Relaxed crystal structures

PtGeTe (Pca21), relaxed in r2SCAN:
{"group": "Pca2_1", "cell": {"a": 6.291, "b": 6.343, "c": 6.278}, "sites": [["Pt", "4a", -0.015, 0.2701, 0], ["Ge", "4a", 0.3746, 0.6173, 0.3687], ["Te", "4a", 0.6193, 0.8627, 0.6133]]}

Pt2As3P (R-3), relaxed in r2SCAN:
{"group": "R-3", "cell": {"a": 8.354, "c": 10.413}, "sites": [["Pt", "3a", 0, 0, 0], ["Pt", "9e", 0.5, 0, 0], ["P", "6c", 0, 0, 0.3915], ["As", "18f", 0.9107, 0.3224, 0.2047]]}

Pt4Sn3As2Se3 (R3), relaxed in r2SCAN:
{"group": "R3", "cell": {"a": 8.759, "c": 10.987}, "sites": [["Pt", "3a", 0, 0, 0.002], ["Pt", "9b", 0.5031, -0.0003, -0.0033], ["As", "3a", 0, 0, 0.3835], ["As", "3a", 0, 0, 0.6121], ["Sn", "9b", 0.9147, 0.3309, 0.2038], ["Se", "9b", 0.0854, 0.6693, 0.7913]]}

PtSnSe (R3), relaxed in r2SCAN:
{"group": "R3", "cell": {"a": 8.94, "c": 10.93}, "sites": [["Pt", "3a", 0, 0, 0.002], ["Pt", "9b", 0.5007, -0.0025, -0.0021], ["Se", "3a", 0, 0, 0.3772], ["Sn", "3a", 0, 0, 0.6199], ["Sn", "9b", 0.9137, 0.3287, 0.2057], ["Se", "9b", 0.0849, 0.6707, 0.7914]]}
